Relaxed structures: Fm-3m NaBr(100) on I-42d AgInSe2(101)

7 cells of NaBr(100) on 3 of AgInSe2(101), with [001] along [010]; the film is strained by +4.0% and −3.4% in the plane and +0.2% along its normal. The learned potential PET-MAD placed the film on the substrate, for up to three pairs of terminations. DFT then relaxed up to 6 Å on each side of the interface, with the rest of the substrate held and the rest of the film rigid, and the same atoms of each slab alone.

The interface (30 Ag, 49 Br, 30 In, 49 Na and 60 Se atoms), relaxed in r2SCAN+rVV10:
218
Lattice="6.1283 0 0 -3.0641 19.9169 0 0 0 60.48" pbc="T T F"
Se 4.161 1.218 7.025
Se 1.097 7.857 7.025
Se -1.967 14.496 7.025
Ag 2.943 6.378 7.73
Ag -0.121 13.017 7.73
Ag 2.943 19.656 7.73
Ag -0.314 2.544 8.452
Ag 2.75 9.183 8.452
Ag -0.314 15.822 8.452
Se 4.758 5.061 8.795
Se 1.694 11.7 8.795
Se -1.37 18.339 8.795
In 3.163 0.571 9.293
In 0.099 7.21 9.293
In 3.163 13.849 9.293
Se 1.633 2.544 10.12
Se 4.698 9.182 10.12
Se 1.633 15.821 10.12
In 3.085 4.623 10.756
In 0.02 11.262 10.756
In 3.084 17.901 10.756
Se 1.527 6.586 11.398
Se -1.537 13.225 11.398
Se 1.527 19.864 11.398
Ag 0 1.964 12.11
Ag 3.064 8.603 12.11
Ag 0 15.242 12.11
Se 4.564 3.978 12.789
Se 1.5 10.616 12.789
Se -1.565 17.256 12.789
Ag 0 5.991 13.469
Ag 3.064 12.63 13.469
Ag 0 19.269 13.469
Se 1.532 1.38 14.177
Se 4.596 8.019 14.177
Se 1.532 14.658 14.177
In 3.064 3.378 14.828
In 0 10.017 14.828
In 3.064 16.656 14.828
Se 1.565 5.392 15.507
Se -1.5 12.031 15.507
Se 1.565 18.67 15.507
In 0 0.766 16.187
In 3.064 7.405 16.187
In 0 14.044 16.187
Se 4.596 2.764 16.838
Se 1.532 9.403 16.838
Se -1.532 16.042 16.838
Ag 0 4.793 17.546
Ag 3.064 11.432 17.546
Ag 0 18.071 17.546
Se 1.5 0.167 18.226
Se 4.564 6.806 18.226
Se 1.5 13.445 18.226
Ag 3.064 2.18 18.905
Ag 0 8.819 18.905
Ag 3.064 15.458 18.905
Se 1.532 4.209 19.614
Se -1.532 10.848 19.614
Se 1.532 17.486 19.614
In 3.064 6.207 20.264
In 0 12.846 20.264
In 3.064 19.485 20.264
Se 4.629 1.581 20.944
Se 1.565 8.22 20.944
Se -1.5 14.859 20.944
In 0 3.595 21.623
In 3.064 10.233 21.623
In 0 16.872 21.623
Se 4.596 5.593 22.274
Se 1.532 12.232 22.274
Se -1.532 18.871 22.274
Ag 3.064 0.982 22.983
Ag 0 7.621 22.983
Ag 3.064 14.26 22.983
Se 1.5 2.995 23.662
Se 4.564 9.634 23.662
Se 1.5 16.273 23.662
Ag 3.064 5.009 24.342
Ag 0 11.648 24.342
Ag 3.064 18.287 24.342
Se 4.596 0.398 25.05
Se 1.532 7.037 25.05
Se -1.532 13.676 25.05
In 0 2.396 25.701
In 3.064 9.035 25.701
In 0 15.674 25.701
Se 4.629 4.41 26.38
Se 1.565 11.049 26.38
Se -1.5 17.688 26.38
In 0 6.423 27.06
In 3.064 13.062 27.06
In 0 19.701 27.06
Se 1.532 1.782 27.711
Se 4.596 8.421 27.711
Se 1.532 15.06 27.711
Ag 0.01 10.483 28.45
Ag 3.078 3.811 28.471
Ag 3.152 17.07 28.516
Se 1.518 5.863 29.082
Se -1.715 12.37 29.126
Se 1.505 19.066 29.065
Ag 0.075 14.189 29.677
Ag 0.283 0.887 29.892
Ag 3.335 7.655 29.894
Se 4.806 3.052 30.335
Se 1.616 9.69 30.401
Se -1.355 16.325 30.466
In 0.026 5.156 31.089
In 2.824 11.898 31.168
In 0.082 18.427 31.16
In -0.56 9.276 31.672
Se 1.298 13.807 31.969
Se 1.648 0.423 32.068
In 3.018 2.589 32.114
Se 4.561 6.986 32.098
In 2.904 15.818 32.171
Se -1.421 11.345 32.819
Se 2.001 18.088 32.847
Se 1.677 4.573 32.943
Br 3.776 14.661 34.638
Br 3.97 2.667 34.808
Na 0.658 14.304 35.143
Na 0.705 3.013 35.409
Na 3.504 5.784 35.408
Na 3.7 11.426 35.597
Na 0.673 19.781 35.558
Br 3.573 8.605 35.696
Br 0.727 11.533 35.722
Br 0.716 0.168 35.778
Na -2.604 17.304 35.765
Br 0.368 5.854 35.87
Na 0.53 8.663 35.853
Br 0.453 16.998 35.942
Na 0.629 0.101 38.632
Br 3.696 0.116 38.609
Br 0.611 2.945 38.58
Br 3.583 5.73 38.588
Na 3.632 8.606 38.604
Na 0.634 11.493 38.63
Br 3.702 11.514 38.569
Br 0.62 14.299 38.632
Na 3.684 2.926 38.699
Na 0.532 5.79 38.681
Br 0.569 8.658 38.725
Na 3.69 14.328 38.73
Br -2.507 17.139 38.679
Na 0.565 17.151 38.721
Br 0.593 0.092 41.601
Na 3.657 0.092 41.601
Na 0.593 2.937 41.601
Br 3.657 2.937 41.601
Br 0.593 5.782 41.601
Na 3.657 5.782 41.601
Na 0.593 8.628 41.601
Br 3.657 8.628 41.601
Br 0.593 11.473 41.601
Na 3.657 11.473 41.601
Na 0.593 14.318 41.601
Br 3.657 14.318 41.601
Na -2.471 17.164 41.601
Br 0.593 17.164 41.601
Na 0.593 0.092 44.552
Br 3.657 0.092 44.552
Br 0.593 2.937 44.552
Na 3.657 2.937 44.552
Na 0.593 5.782 44.552
Br 3.657 5.782 44.552
Br 0.593 8.628 44.552
Na 3.657 8.628 44.552
Na 0.593 11.473 44.552
Br 3.657 11.473 44.552
Br 0.593 14.318 44.552
Na 3.657 14.318 44.552
Br -2.471 17.164 44.552
Na 0.593 17.164 44.552
Br 0.593 0.092 47.503
Na 3.657 0.092 47.503
Na 0.593 2.937 47.503
Br 3.657 2.937 47.503
Br 0.593 5.782 47.503
Na 3.657 5.782 47.503
Na 0.593 8.628 47.503
Br 3.657 8.628 47.503
Br 0.593 11.473 47.503
Na 3.657 11.473 47.503
Na 0.593 14.318 47.503
Br 3.657 14.318 47.503
Na -2.471 17.164 47.503
Br 0.593 17.164 47.503
Br 3.658 0.094 50.438
Br 0.594 2.939 50.438
Br 3.658 5.784 50.438
Br 0.594 8.63 50.438
Br 3.658 11.475 50.438
Br 0.594 14.32 50.438
Br -2.47 17.165 50.438
Na 0.608 0.097 50.475
Na 3.672 2.942 50.475
Na 0.608 5.788 50.475
Na 3.672 8.633 50.475
Na 0.608 11.478 50.475
Na 3.672 14.324 50.475
Na 0.608 17.169 50.475
Na 3.665 0.093 53.336
Na 0.601 2.939 53.336
Na 3.665 5.784 53.336
Na 0.601 8.629 53.336
Na 3.665 11.475 53.336
Na 0.601 14.32 53.336
Na -2.464 17.165 53.336
Br 0.599 0.092 53.47
Br 3.663 2.938 53.47
Br 0.599 5.783 53.47
Br 3.663 8.628 53.47
Br 0.599 11.473 53.47
Br 3.663 14.319 53.47
Br 0.599 17.164 53.47

The strained slab of Fm-3m NaBr(100) alone (49 Br and 49 Na atoms), relaxed in r2SCAN+rVV10:
98
Lattice="6.1283 0 0 -3.0641 19.9169 0 0 0 32" pbc="T T F"
Br 0.602 0.087 7.085
Br 3.667 2.933 7.09
Br 0.606 5.782 7.081
Br 3.671 8.625 7.088
Br 0.601 11.472 7.093
Br 3.663 14.316 7.083
Br 0.602 17.16 7.089
Na 3.668 0.089 7.219
Na 0.605 2.931 7.22
Na 3.671 5.78 7.221
Na 0.608 8.624 7.226
Na 3.676 11.473 7.224
Na 0.606 14.318 7.221
Na -2.458 17.163 7.222
Na 0.593 0.093 10.075
Br 3.659 0.093 10.115
Br 0.596 2.938 10.112
Na 3.658 2.942 10.075
Na 0.592 5.782 10.061
Br 3.66 5.783 10.113
Br 0.603 8.626 10.115
Na 3.652 8.628 10.07
Na 0.596 11.478 10.076
Br 3.655 11.474 10.114
Br 0.594 14.321 10.115
Na 3.662 14.321 10.067
Br -2.467 17.164 10.114
Na 0.603 17.167 10.074
Br 0.591 0.092 13.05
Na 3.655 0.092 13.05
Na 0.591 2.937 13.05
Br 3.655 2.937 13.05
Br 0.59 5.782 13.05
Na 3.655 5.782 13.05
Na 0.59 8.628 13.05
Br 3.655 8.628 13.05
Br 0.591 11.473 13.05
Na 3.655 11.473 13.05
Na 0.59 14.318 13.05
Br 3.655 14.318 13.05
Na -2.474 17.163 13.05
Br 0.59 17.163 13.05
Na 0.591 0.092 16.001
Br 3.655 0.092 16.001
Br 0.591 2.937 16.001
Na 3.655 2.937 16.001
Na 0.59 5.782 16.001
Br 3.655 5.782 16.001
Br 0.59 8.628 16.001
Na 3.655 8.628 16.001
Na 0.591 11.473 16.001
Br 3.655 11.473 16.001
Br 0.59 14.318 16.001
Na 3.655 14.318 16.001
Br -2.474 17.163 16.001
Na 0.59 17.163 16.001
Br 0.591 0.092 18.952
Na 3.655 0.092 18.952
Na 0.591 2.937 18.952
Br 3.655 2.937 18.952
Br 0.59 5.782 18.952
Na 3.655 5.782 18.952
Na 0.59 8.628 18.952
Br 3.655 8.628 18.952
Br 0.591 11.473 18.952
Na 3.655 11.473 18.952
Na 0.59 14.318 18.952
Br 3.655 14.318 18.952
Na -2.474 17.163 18.952
Br 0.59 17.163 18.952
Na 0.606 0.097 21.924
Br 3.655 0.093 21.887
Br 0.591 2.939 21.887
Na 3.67 2.942 21.924
Na 0.606 5.788 21.924
Br 3.655 5.784 21.887
Br 0.591 8.629 21.887
Na 3.67 8.633 21.924
Na 0.606 11.478 21.924
Br 3.655 11.475 21.887
Br 0.591 14.32 21.887
Na 3.67 14.323 21.924
Br -2.473 17.165 21.887
Na 0.606 17.169 21.924
Na 3.662 0.093 24.785
Na 0.598 2.938 24.785
Na 3.662 5.784 24.785
Na 0.598 8.629 24.785
Na 3.662 11.474 24.785
Na 0.598 14.32 24.785
Na -2.466 17.165 24.785
Br 0.597 0.092 24.919
Br 3.661 2.937 24.919
Br 0.597 5.783 24.919
Br 3.661 8.628 24.919
Br 0.597 11.473 24.919
Br 3.661 14.319 24.919
Br 0.597 17.164 24.919

The interface (30 Ag, 49 Br, 30 In, 49 Na and 60 Se atoms), relaxed in r2SCAN+rVV10:
218
Lattice="6.1283 0 0 -3.0641 19.9169 0 0 0 60.48" pbc="T T F"
Se 4.744 5.175 7.02
Se 1.68 11.814 7.02
Se -1.385 18.453 7.02
Se 1.494 2.68 7.932
Se 4.558 9.319 7.932
Se 1.494 15.958 7.932
In 2.665 0.447 8.308
In -0.399 7.086 8.308
In 2.665 13.725 8.308
In 3.045 4.545 8.832
In -0.019 11.184 8.832
In 3.045 17.823 8.832
Se 4.777 0.036 9.682
Se 1.713 6.675 9.682
Se -1.352 13.314 9.682
Ag 0.228 2.178 10.164
Ag 3.292 8.817 10.164
Ag 0.228 15.456 10.164
Se 4.532 3.963 10.916
Se 1.467 10.602 10.916
Se -1.597 17.241 10.916
Ag -0.015 5.971 11.559
Ag 3.049 12.61 11.559
Ag -0.015 19.249 11.559
Se 1.532 1.38 12.316
Se 4.596 8.019 12.316
Se 1.532 14.658 12.316
In 3.064 3.378 12.967
In 0 10.017 12.967
In 3.064 16.656 12.967
Se 1.565 5.392 13.646
Se -1.5 12.031 13.646
Se 1.565 18.67 13.646
In 0 0.766 14.326
In 3.064 7.405 14.326
In 0 14.044 14.326
Se 4.596 2.764 14.977
Se 1.532 9.403 14.977
Se -1.532 16.042 14.977
Ag 0 4.793 15.685
Ag 3.064 11.432 15.685
Ag 0 18.071 15.685
Se 1.5 0.167 16.365
Se 4.564 6.806 16.365
Se 1.5 13.445 16.365
Ag 3.064 2.18 17.044
Ag 0 8.819 17.044
Ag 3.064 15.458 17.044
Se 1.532 4.209 17.753
Se -1.532 10.848 17.753
Se 1.532 17.486 17.753
In 3.064 6.207 18.403
In 0 12.846 18.403
In 3.064 19.485 18.403
Se 4.629 1.581 19.083
Se 1.565 8.22 19.083
Se -1.5 14.859 19.083
In 0 3.595 19.762
In 3.064 10.233 19.762
In 0 16.872 19.762
Se 4.596 5.593 20.413
Se 1.532 12.232 20.413
Se -1.532 18.871 20.413
Ag 3.064 0.982 21.122
Ag 0 7.621 21.122
Ag 3.064 14.26 21.122
Se 1.5 2.995 21.801
Se 4.564 9.634 21.801
Se 1.5 16.273 21.801
Ag 3.064 5.009 22.481
Ag 0 11.648 22.481
Ag 3.064 18.287 22.481
Se 4.596 0.398 23.189
Se 1.532 7.037 23.189
Se -1.532 13.676 23.189
In 0 2.396 23.84
In 3.064 9.035 23.84
In 0 15.674 23.84
Se 4.629 4.41 24.519
Se 1.565 11.049 24.519
Se -1.5 17.688 24.519
In 0 6.423 25.199
In 3.064 13.062 25.199
In 0 19.701 25.199
Se 1.532 1.782 25.85
Se 4.596 8.421 25.85
Se 1.532 15.06 25.85
Ag 3.064 3.811 26.558
Ag 0 10.449 26.558
Ag 3.064 17.088 26.558
Se 1.5 5.824 27.238
Se -1.565 12.463 27.238
Se 1.5 19.102 27.238
Ag 0 1.198 27.917
Ag 3.064 7.837 27.917
Ag 0 14.476 27.917
Se 4.608 3.226 28.609
Se 1.541 9.877 28.618
Se -1.51 16.515 28.623
In 0.026 5.197 29.277
In 3.129 11.807 29.307
In 0.069 18.446 29.302
Se 1.63 0.588 29.892
Se 4.683 7.262 29.886
Se 1.694 13.91 29.853
In 3.114 2.607 30.655
In 0.055 9.274 30.665
In 3.213 15.871 30.718
Se 1.696 4.757 31.241
Se -1.416 11.359 31.33
Se 1.691 17.959 31.3
Ag 5.811 0.528 31.553
Ag 2.78 7.287 31.571
Ag -0.165 13.903 31.555
Ag -0.072 3.361 32.279
Ag 2.977 10.04 32.596
Ag -0.108 16.818 32.654
Se 4.145 1.925 32.882
Se 1.002 8.512 32.896
Se -1.906 15.09 32.924
Br -0.335 18.273 35.307
Br -0.266 12.584 35.546
Na 2.822 1.252 35.656
Br 2.631 4.107 35.651
Br -0.432 6.862 35.74
Na 2.67 6.938 35.735
Na -0.154 9.724 35.659
Br 2.968 9.853 35.654
Na 2.77 12.7 35.72
Na 2.727 18.289 35.685
Br 5.942 1.177 35.778
Na -0.429 4.034 35.79
Na -0.527 15.413 35.772
Br 2.477 15.505 35.872
Br 2.769 1.206 38.61
Na 2.701 4.074 38.61
Na -0.355 6.917 38.645
Br 2.706 6.937 38.641
Br -0.266 9.77 38.616
Na 2.801 9.775 38.65
Na -0.305 12.608 38.576
Br 2.752 12.609 38.64
Na -0.332 18.3 38.617
Br 2.73 18.304 38.635
Na 5.827 1.226 38.666
Br -0.361 4.066 38.678
Br -0.413 15.467 38.664
Na 2.664 15.459 38.702
Na 2.725 1.231 41.591
Br 5.789 1.231 41.591
Na -0.339 4.077 41.591
Br 2.725 4.077 41.591
Br -0.339 6.922 41.591
Na 2.725 6.922 41.591
Na -0.339 9.767 41.591
Br 2.725 9.767 41.591
Br -0.339 12.612 41.591
Na 2.725 12.612 41.591
Na -0.339 15.458 41.591
Br 2.725 15.458 41.591
Br -0.339 18.303 41.591
Na 2.725 18.303 41.591
Br 2.725 1.231 44.542
Na 5.789 1.231 44.542
Br -0.339 4.077 44.542
Na 2.725 4.077 44.542
Na -0.339 6.922 44.542
Br 2.725 6.922 44.542
Br -0.339 9.767 44.542
Na 2.725 9.767 44.542
Na -0.339 12.612 44.542
Br 2.725 12.612 44.542
Br -0.339 15.458 44.542
Na 2.725 15.458 44.542
Na -0.339 18.303 44.542
Br 2.725 18.303 44.542
Na 2.725 1.231 47.493
Br 5.789 1.231 47.493
Na -0.339 4.077 47.493
Br 2.725 4.077 47.493
Br -0.339 6.922 47.493
Na 2.725 6.922 47.493
Na -0.339 9.767 47.493
Br 2.725 9.767 47.493
Br -0.339 12.612 47.493
Na 2.725 12.612 47.493
Na -0.339 15.458 47.493
Br 2.725 15.458 47.493
Br -0.339 18.303 47.493
Na 2.725 18.303 47.493
Br 2.726 1.233 50.428
Br -0.339 4.078 50.428
Br 2.726 6.923 50.428
Br -0.339 9.769 50.428
Br 2.726 12.614 50.428
Br -0.339 15.459 50.428
Br 2.726 18.305 50.428
Na 5.804 1.236 50.465
Na 2.74 4.082 50.465
Na -0.324 6.927 50.465
Na 2.74 9.772 50.465
Na -0.324 12.618 50.465
Na 2.74 15.463 50.465
Na -0.324 18.308 50.465
Na 2.733 1.233 53.326
Na -0.332 4.078 53.326
Na 2.733 6.923 53.326
Na -0.332 9.768 53.326
Na 2.732 12.614 53.326
Na -0.332 15.459 53.326
Na 2.732 18.304 53.326
Br 5.795 1.232 53.46
Br 2.731 4.077 53.46
Br -0.333 6.922 53.46
Br 2.731 9.767 53.46
Br -0.333 12.613 53.46
Br 2.731 15.458 53.46
Br -0.333 18.303 53.46
